Relaxed structures from a DFT study of Al vacancy in Al (Fm-3m)

They can include metastable forms and reference structures, such as a clean host or a free molecule. Learned potentials proposed many of the starting structures, and made any amorphous part.

A periodic cell (Al215), relaxed in r2SCAN:
215
Lattice="0 11.9864 11.9864 11.9864 0 11.9864 11.9864 11.9864 0" pbc="T T T"
Al 1.972 1.972 0
Al 3.986 3.986 0
Al 5.993 5.993 0
Al 8.001 8.001 0
Al 10.015 10.015 0
Al 1.972 0 1.972
Al 0 1.972 1.972
Al 3.996 1.997 1.997
Al 1.997 3.996 1.997
Al 5.991 3.996 1.997
Al 3.996 5.991 1.997
Al 7.991 5.995 1.997
Al 5.995 7.991 1.997
Al 9.99 7.991 1.997
Al 7.991 9.99 1.997
Al 11.986 10.015 1.972
Al 10.015 11.986 1.972
Al 3.986 0 3.986
Al 1.997 1.997 3.996
Al 5.991 1.997 3.996
Al 0 3.986 3.986
Al 3.997 3.997 3.997
Al 7.99 3.996 3.996
Al 1.997 5.991 3.996
Al 5.993 5.993 3.996
Al 9.99 5.995 3.996
Al 3.996 7.99 3.996
Al 7.989 7.989 3.997
Al 11.986 8.001 3.986
Al 5.995 9.99 3.996
Al 9.99 9.99 3.996
Al 13.983 9.99 3.996
Al 8.001 11.986 3.986
Al 11.986 11.986 3.992
Al 9.99 13.983 3.996
Al 5.993 0 5.993
Al 3.996 1.997 5.991
Al 7.991 1.997 5.995
Al 1.997 3.996 5.991
Al 5.993 3.996 5.993
Al 9.99 3.996 5.995
Al 0 5.993 5.993
Al 3.996 5.993 5.993
Al 7.991 5.993 5.993
Al 11.986 5.993 5.993
Al 1.997 7.991 5.995
Al 5.993 7.991 5.993
Al 9.99 7.991 5.991
Al 13.983 7.991 5.991
Al 3.996 9.99 5.995
Al 7.991 9.99 5.991
Al 11.986 9.99 5.994
Al 15.982 9.99 5.991
Al 5.993 11.986 5.993
Al 9.99 11.986 5.994
Al 13.983 11.986 5.994
Al 7.991 13.983 5.991
Al 11.986 13.983 5.994
Al 9.99 15.982 5.991
Al 8.001 0 8.001
Al 5.995 1.997 7.991
Al 9.99 1.997 7.991
Al 3.996 3.996 7.99
Al 7.989 3.997 7.989
Al 11.986 3.986 8.001
Al 1.997 5.995 7.991
Al 5.993 5.993 7.991
Al 9.99 5.991 7.991
Al 13.983 5.991 7.991
Al 0 8.001 8.001
Al 3.997 7.989 7.989
Al 7.99 7.99 7.99
Al 11.986 7.99 7.99
Al 1.997 9.99 7.991
Al 5.991 9.99 7.991
Al 9.988 9.988 7.99
Al 13.985 9.988 7.99
Al 17.982 9.99 7.991
Al 3.986 11.986 8.001
Al 7.99 11.986 7.99
Al 11.986 11.986 7.99
Al 15.983 11.986 7.99
Al 5.991 13.983 7.991
Al 9.988 13.985 7.99
Al 13.985 13.985 7.99
Al 11.986 15.983 7.99
Al 9.99 17.982 7.991
Al 10.015 0 10.015
Al 7.991 1.997 9.99
Al 11.986 1.972 10.015
Al 5.995 3.996 9.99
Al 9.99 3.996 9.99
Al 13.983 3.996 9.99
Al 3.996 5.995 9.99
Al 7.991 5.991 9.99
Al 11.986 5.994 9.99
Al 15.982 5.991 9.99
Al 1.997 7.991 9.99
Al 5.991 7.991 9.99
Al 9.988 7.99 9.988
Al 13.985 7.99 9.988
Al 17.982 7.991 9.99
Al 0 10.015 10.015
Al 3.996 9.99 9.99
Al 7.99 9.988 9.988
Al 11.986 9.989 9.989
Al 15.983 9.988 9.988
Al 19.977 9.99 9.99
Al 1.972 11.986 10.015
Al 5.994 11.986 9.99
Al 9.989 11.986 9.989
Al 13.984 11.986 9.989
Al 17.979 11.986 9.99
Al 3.996 13.983 9.99
Al 7.99 13.985 9.988
Al 11.986 13.984 9.989
Al 15.983 13.985 9.988
Al 5.991 15.982 9.99
Al 9.988 15.983 9.988
Al 13.985 15.983 9.988
Al 7.991 17.982 9.99
Al 11.986 17.979 9.99
Al 9.99 19.977 9.99
Al 10.015 1.972 11.986
Al 8.001 3.986 11.986
Al 11.986 3.992 11.986
Al 5.993 5.993 11.986
Al 9.99 5.994 11.986
Al 13.983 5.994 11.986
Al 3.986 8.001 11.986
Al 7.99 7.99 11.986
Al 11.986 7.99 11.986
Al 15.983 7.99 11.986
Al 1.972 10.015 11.986
Al 5.994 9.99 11.986
Al 9.989 9.989 11.986
Al 13.984 9.989 11.986
Al 17.979 9.99 11.986
Al 3.992 11.986 11.986
Al 7.99 11.986 11.986
Al 11.986 11.986 11.986
Al 15.983 11.986 11.986
Al 19.98 11.986 11.986
Al 5.994 13.983 11.986
Al 9.989 13.984 11.986
Al 13.984 13.984 11.986
Al 17.979 13.983 11.986
Al 7.99 15.983 11.986
Al 11.986 15.983 11.986
Al 15.983 15.983 11.986
Al 9.99 17.979 11.986
Al 13.983 17.979 11.986
Al 11.986 19.98 11.986
Al 9.99 3.996 13.983
Al 7.991 5.991 13.983
Al 11.986 5.994 13.983
Al 5.991 7.991 13.983
Al 9.988 7.99 13.985
Al 13.985 7.99 13.985
Al 3.996 9.99 13.983
Al 7.99 9.988 13.985
Al 11.986 9.989 13.984
Al 15.983 9.988 13.985
Al 5.994 11.986 13.983
Al 9.989 11.986 13.984
Al 13.984 11.986 13.984
Al 17.979 11.986 13.983
Al 7.99 13.985 13.985
Al 11.986 13.984 13.984
Al 15.983 13.985 13.985
Al 19.977 13.983 13.983
Al 9.988 15.983 13.985
Al 13.985 15.983 13.985
Al 17.982 15.982 13.983
Al 11.986 17.979 13.983
Al 15.982 17.982 13.983
Al 13.983 19.977 13.983
Al 9.99 5.991 15.982
Al 11.986 7.99 15.983
Al 5.991 9.99 15.982
Al 9.988 9.988 15.983
Al 13.985 9.988 15.983
Al 7.99 11.986 15.983
Al 11.986 11.986 15.983
Al 15.983 11.986 15.983
Al 9.988 13.985 15.983
Al 13.985 13.985 15.983
Al 17.982 13.983 15.982
Al 11.986 15.983 15.983
Al 15.983 15.983 15.983
Al 19.976 15.984 15.984
Al 13.983 17.982 15.982
Al 17.98 17.98 15.982
Al 15.984 19.976 15.984
Al 19.977 19.977 15.983
Al 9.99 7.991 17.982
Al 7.991 9.99 17.982
Al 11.986 9.99 17.979
Al 9.99 11.986 17.979
Al 13.983 11.986 17.979
Al 11.986 13.983 17.979
Al 15.982 13.983 17.982
Al 13.983 15.982 17.982
Al 17.98 15.982 17.98
Al 15.982 17.98 17.98
Al 19.977 17.98 17.98
Al 17.98 19.977 17.98
Al 9.99 9.99 19.977
Al 11.986 11.986 19.98
Al 13.983 13.983 19.977
Al 15.984 15.984 19.976
Al 19.977 15.983 19.977
Al 17.98 17.98 19.977
Al 15.983 19.977 19.977
Al 19.976 19.976 19.976
